Relaxed structures from a DFT study of SiH3(NMe2) adsorbed on bare α-quartz SiO2(0001), closed by siloxane bridges

They can include metastable forms and reference structures, such as a clean host or a free molecule. Learned potentials proposed many of the starting structures, and made any amorphous part.

A slab (C2H23NO77Si36), relaxed in r2SCAN+rVV10 with the first 56 atoms held:
139
Lattice="12.8783 0 0 -6.4392 11.153 0 0 0 29" pbc="T T F"
O 4.898 0.035 5
H 0.004 0.703 5.009
O 0.299 1.628 5
H 8.283 2.296 5.009
O 8.578 3.221 5
H 3.683 3.89 5.009
O 3.978 4.815 5
H -0.916 5.483 5.009
O -0.621 6.408 5
H 7.363 7.076 5.009
O 7.658 8.001 5
H 2.764 8.669 5.009
O 3.058 9.595 5
H -1.836 10.263 5.009
H 6.634 0.006 5.192
H 2.035 1.599 5.192
H 10.314 3.192 5.192
H 5.714 4.786 5.192
H 1.115 6.379 5.192
H -3.485 7.972 5.192
H 4.794 9.565 5.192
O 7.541 0.274 5.441
O 2.942 1.867 5.441
O -1.658 3.46 5.441
O 6.621 5.053 5.441
O 2.022 6.647 5.441
O -2.578 8.24 5.441
O 5.701 9.833 5.441
Si 4.106 0.968 6.098
Si -0.493 2.562 6.098
Si 7.786 4.155 6.098
Si 3.187 5.748 6.098
Si -1.413 7.341 6.098
Si 6.866 8.935 6.098
Si 2.267 10.528 6.098
O 9.677 0.513 6.697
O 5.077 2.107 6.697
O 0.478 3.7 6.697
O 8.757 5.293 6.697
O 4.157 6.887 6.697
O -0.442 8.48 6.697
O -5.042 10.073 6.697
O -0.869 1.538 7.291
O 7.41 3.131 7.291
O 2.81 4.724 7.291
O -1.789 6.317 7.291
O 6.49 7.911 7.291
O 1.891 9.504 7.291
O -2.709 11.097 7.291
Si 10.744 0.739 7.89
Si 6.144 2.333 7.89
Si 1.545 3.926 7.89
Si -3.054 5.519 7.89
Si 5.224 7.113 7.89
Si 0.625 8.706 7.89
Si -3.974 10.299 7.89
O 6.549 0.881 8.453
O 1.946 2.474 8.459
O 10.221 4.066 8.459
O 5.632 5.661 8.45
O 1.02 7.252 8.457
O -3.576 8.846 8.457
O 4.701 10.439 8.458
O 10.154 1.574 9.135
O 5.554 3.167 9.134
O 0.954 4.761 9.134
O -3.649 6.353 9.132
O 4.631 7.945 9.134
O 0.038 9.541 9.134
O -4.562 11.136 9.134
Si 1.861 1.483 9.723
Si 10.138 3.074 9.72
Si 5.544 4.67 9.712
Si 0.938 6.261 9.719
Si -3.662 7.853 9.717
Si 4.617 9.445 9.719
Si 0.024 11.042 9.715
O 7.702 0.245 10.691
O 0.538 1.585 10.66
O 3.091 1.842 10.704
O 8.825 3.174 10.671
O -1.5 3.435 10.692
O 4.227 4.79 10.652
O 6.785 5.021 10.687
O -0.372 6.36 10.672
O 2.18 6.623 10.689
O 7.906 7.96 10.669
O -2.417 8.201 10.688
O 3.304 9.551 10.668
O 5.86 9.797 10.69
O -1.293 11.148 10.656
Si 7.821 0.318 12.306
Si 0.499 1.433 12.285
Si 3.223 1.912 12.326
Si 8.779 3.025 12.296
Si -1.375 3.503 12.307
Si 4.184 4.621 12.274
Si 6.907 5.1 12.302
Si -0.416 6.208 12.297
Si 2.308 6.692 12.303
Si 7.865 7.809 12.294
Si -2.289 8.281 12.302
Si 3.261 9.401 12.293
Si 5.987 9.878 12.304
Si -1.342 10.987 12.279
O 8.848 1.476 12.718
O 4.27 3.07 12.68
O -0.343 4.657 12.717
O 7.937 6.256 12.709
O 3.337 7.849 12.711
O -1.252 9.436 12.693
O -5.861 11.036 12.701
O 3.74 0.473 12.827
O 2.838 5.273 12.845
O 6.363 0.596 12.93
O -0.85 2.083 12.852
O 1.761 2.2 12.932
O 7.433 3.685 12.858
O 10.05 3.782 12.939
O 5.45 5.379 12.927
O -1.762 6.865 12.858
O 0.855 6.964 12.94
O 6.518 8.464 12.858
O -3.741 8.564 12.935
O 1.914 10.056 12.856
O 4.533 10.157 12.934
H 5.132 3.446 15.176
H 2.74 3.951 15.246
H 1.944 0.054 15.378
H 5.681 1.79 15.429
H -2.097 10.716 15.5
N 3.603 2.06 15.557
H 1.603 2.686 15.71
C 4.962 2.539 15.764
C 2.608 3.072 15.886
Si 3.241 0.427 15.992
H 5.171 2.78 16.817
H 2.676 3.403 16.933
H 3.125 0.216 17.467

A slab (C2H23NO77Si36), relaxed in r2SCAN+rVV10 with the first 56 atoms held:
139
Lattice="12.8783 0 0 -6.4392 11.153 0 0 0 29" pbc="T T F"
O 4.898 0.035 5
H 0.004 0.703 5.009
O 0.299 1.628 5
H 8.283 2.296 5.009
O 8.578 3.221 5
H 3.683 3.89 5.009
O 3.978 4.815 5
H -0.916 5.483 5.009
O -0.621 6.408 5
H 7.363 7.076 5.009
O 7.658 8.001 5
H 2.764 8.669 5.009
O 3.058 9.595 5
H -1.836 10.263 5.009
H 6.634 0.006 5.192
H 2.035 1.599 5.192
H 10.314 3.192 5.192
H 5.714 4.786 5.192
H 1.115 6.379 5.192
H -3.485 7.972 5.192
H 4.794 9.565 5.192
O 7.541 0.274 5.441
O 2.942 1.867 5.441
O -1.658 3.46 5.441
O 6.621 5.053 5.441
O 2.022 6.647 5.441
O -2.578 8.24 5.441
O 5.701 9.833 5.441
Si 4.106 0.968 6.098
Si -0.493 2.562 6.098
Si 7.786 4.155 6.098
Si 3.187 5.748 6.098
Si -1.413 7.341 6.098
Si 6.866 8.935 6.098
Si 2.267 10.528 6.098
O 9.677 0.513 6.697
O 5.077 2.107 6.697
O 0.478 3.7 6.697
O 8.757 5.293 6.697
O 4.157 6.887 6.697
O -0.442 8.48 6.697
O -5.042 10.073 6.697
O -0.869 1.538 7.291
O 7.41 3.131 7.291
O 2.81 4.724 7.291
O -1.789 6.317 7.291
O 6.49 7.911 7.291
O 1.891 9.504 7.291
O -2.709 11.097 7.291
Si 10.744 0.739 7.89
Si 6.144 2.333 7.89
Si 1.545 3.926 7.89
Si -3.054 5.519 7.89
Si 5.224 7.113 7.89
Si 0.625 8.706 7.89
Si -3.974 10.299 7.89
O 6.54 0.88 8.457
O 1.941 2.473 8.458
O 10.221 4.066 8.458
O 5.627 5.66 8.453
O 1.03 7.257 8.462
O -3.579 8.845 8.456
O 4.709 10.44 8.453
O 10.151 1.572 9.134
O 5.554 3.167 9.133
O 0.96 4.764 9.134
O -3.644 6.354 9.135
O 4.635 7.947 9.135
O 0.033 9.542 9.133
O -4.566 11.133 9.134
Si 1.859 1.48 9.719
Si 10.137 3.072 9.719
Si 5.54 4.668 9.714
Si 0.943 6.263 9.725
Si -3.663 7.855 9.719
Si 4.622 9.449 9.715
Si 0.018 11.041 9.719
O 7.7 0.25 10.688
O 0.547 1.583 10.671
O 3.103 1.832 10.689
O 8.825 3.177 10.669
O -1.498 3.424 10.69
O 4.223 4.774 10.656
O 6.782 5.022 10.686
O -0.386 6.365 10.655
O 2.171 6.617 10.712
O 7.901 7.955 10.668
O -2.424 8.221 10.69
O 3.306 9.561 10.658
O 5.862 9.804 10.691
O -1.292 11.141 10.673
Si 7.827 0.319 12.303
Si 0.505 1.434 12.297
Si 3.23 1.91 12.304
Si 8.782 3.026 12.294
Si -1.371 3.506 12.305
Si 4.175 4.618 12.279
Si 6.903 5.097 12.301
Si -0.429 6.217 12.28
Si 2.299 6.692 12.336
Si 7.855 7.806 12.293
Si -2.3 8.286 12.305
Si 3.261 9.397 12.28
Si 5.983 9.88 12.305
Si -1.336 10.989 12.297
O 8.856 1.475 12.712
O 4.263 3.068 12.701
O -0.342 4.667 12.701
O 7.929 6.255 12.712
O 3.349 7.848 12.693
O -1.266 9.438 12.718
O -5.865 11.036 12.715
O 2.824 5.258 12.842
O -1.78 6.863 12.844
O 1.913 10.051 12.844
O 3.758 0.495 12.858
O 6.374 0.592 12.939
O -0.84 2.093 12.86
O 1.777 2.19 12.936
O 7.434 3.682 12.854
O 10.053 3.784 12.935
O 5.446 5.377 12.924
O 0.831 6.989 12.922
O 6.508 8.462 12.856
O -3.754 8.566 12.936
O 4.527 10.158 12.932
H 4.543 7.06 15.095
H 2.946 8.85 15.232
H 1.648 4.365 15.433
N 2.505 6.827 15.536
H 1.229 8.494 15.466
H 4.068 5.426 15.57
H -0.014 6.157 15.577
C 3.9 6.486 15.771
C 2.236 8.233 15.794
Si 1.314 5.678 16.035
H 4.219 6.693 16.803
H 2.343 8.502 16.856
H 1.243 5.503 17.518

A slab (C2H23NO77Si36), relaxed in r2SCAN+rVV10 with the first 56 atoms held:
139
Lattice="12.8783 0 0 -6.4392 11.153 0 0 0 29" pbc="T T F"
O 4.898 0.035 5
H 0.004 0.703 5.009
O 0.299 1.628 5
H 8.283 2.296 5.009
O 8.578 3.221 5
H 3.683 3.89 5.009
O 3.978 4.815 5
H -0.916 5.483 5.009
O -0.621 6.408 5
H 7.363 7.076 5.009
O 7.658 8.001 5
H 2.764 8.669 5.009
O 3.058 9.595 5
H -1.836 10.263 5.009
H 6.634 0.006 5.192
H 2.035 1.599 5.192
H 10.314 3.192 5.192
H 5.714 4.786 5.192
H 1.115 6.379 5.192
H -3.485 7.972 5.192
H 4.794 9.565 5.192
O 7.541 0.274 5.441
O 2.942 1.867 5.441
O -1.658 3.46 5.441
O 6.621 5.053 5.441
O 2.022 6.647 5.441
O -2.578 8.24 5.441
O 5.701 9.833 5.441
Si 4.106 0.968 6.098
Si -0.493 2.562 6.098
Si 7.786 4.155 6.098
Si 3.187 5.748 6.098
Si -1.413 7.341 6.098
Si 6.866 8.935 6.098
Si 2.267 10.528 6.098
O 9.677 0.513 6.697
O 5.077 2.107 6.697
O 0.478 3.7 6.697
O 8.757 5.293 6.697
O 4.157 6.887 6.697
O -0.442 8.48 6.697
O -5.042 10.073 6.697
O -0.869 1.538 7.291
O 7.41 3.131 7.291
O 2.81 4.724 7.291
O -1.789 6.317 7.291
O 6.49 7.911 7.291
O 1.891 9.504 7.291
O -2.709 11.097 7.291
Si 10.744 0.739 7.89
Si 6.144 2.333 7.89
Si 1.545 3.926 7.89
Si -3.054 5.519 7.89
Si 5.224 7.113 7.89
Si 0.625 8.706 7.89
Si -3.974 10.299 7.89
O 6.554 0.881 8.45
O 1.942 2.473 8.458
O 10.225 4.066 8.457
O 5.62 5.659 8.458
O 1.028 7.254 8.455
O -3.575 8.846 8.456
O 4.701 10.439 8.458
O 10.152 1.574 9.134
O 5.553 3.166 9.135
O 0.957 4.761 9.134
O -3.647 6.353 9.132
O 4.635 7.948 9.135
O 0.034 9.541 9.133
O -4.564 11.134 9.135
Si 1.86 1.481 9.72
Si 10.14 3.074 9.718
Si 5.538 4.666 9.719
Si 0.943 6.261 9.716
Si -3.661 7.853 9.718
Si 4.618 9.448 9.72
Si 0.025 11.044 9.711
O 5.148 0.015 10.651
O 7.706 0.24 10.686
O 0.549 1.583 10.672
O 3.101 1.842 10.691
O 8.828 3.181 10.668
O -1.495 3.426 10.69
O 4.226 4.771 10.669
O 6.781 5.021 10.69
O -0.373 6.365 10.659
O 2.183 6.617 10.691
O 7.894 7.956 10.655
O -2.424 8.205 10.693
O 3.306 9.548 10.671
O 5.859 9.81 10.691
Si 7.828 0.321 12.301
Si 0.506 1.43 12.297
Si 3.23 1.91 12.306
Si 8.785 3.029 12.293
Si -1.368 3.503 12.304
Si 4.183 4.62 12.294
Si 6.909 5.101 12.304
Si -0.423 6.212 12.283
Si 2.304 6.691 12.306
Si 7.858 7.809 12.28
Si -2.292 8.287 12.313
Si 3.261 9.399 12.296
Si 5.985 9.878 12.306
Si -1.333 10.995 12.274
O 8.859 1.477 12.707
O 4.259 3.069 12.713
O -0.338 4.662 12.705
O 7.941 6.259 12.703
O 3.331 7.849 12.717
O -1.24 9.441 12.665
O -5.862 11.032 12.715
O 3.761 0.491 12.848
O -1.775 6.856 12.837
O 6.509 8.458 12.849
O 6.373 0.601 12.926
O -0.84 2.089 12.858
O 1.777 2.186 12.941
O 7.44 3.686 12.857
O 10.057 3.784 12.936
O 2.836 5.276 12.856
O 5.455 5.378 12.935
O 0.847 6.971 12.931
O -3.756 8.584 12.91
O 1.915 10.058 12.858
O 4.531 10.157 12.938
H -0.105 9.363 15.145
H -0.5 6.983 15.367
H -3.997 10.088 15.473
H -1.403 10.504 15.516
H -4.433 7.681 15.627
N -1.95 8.477 15.613
H -2.124 6.386 15.728
C -0.97 9.54 15.792
C -1.402 7.172 15.957
Si -3.58 8.805 16.087
H -0.61 9.613 16.829
H -1.125 7.095 17.019
H -3.752 8.923 17.568
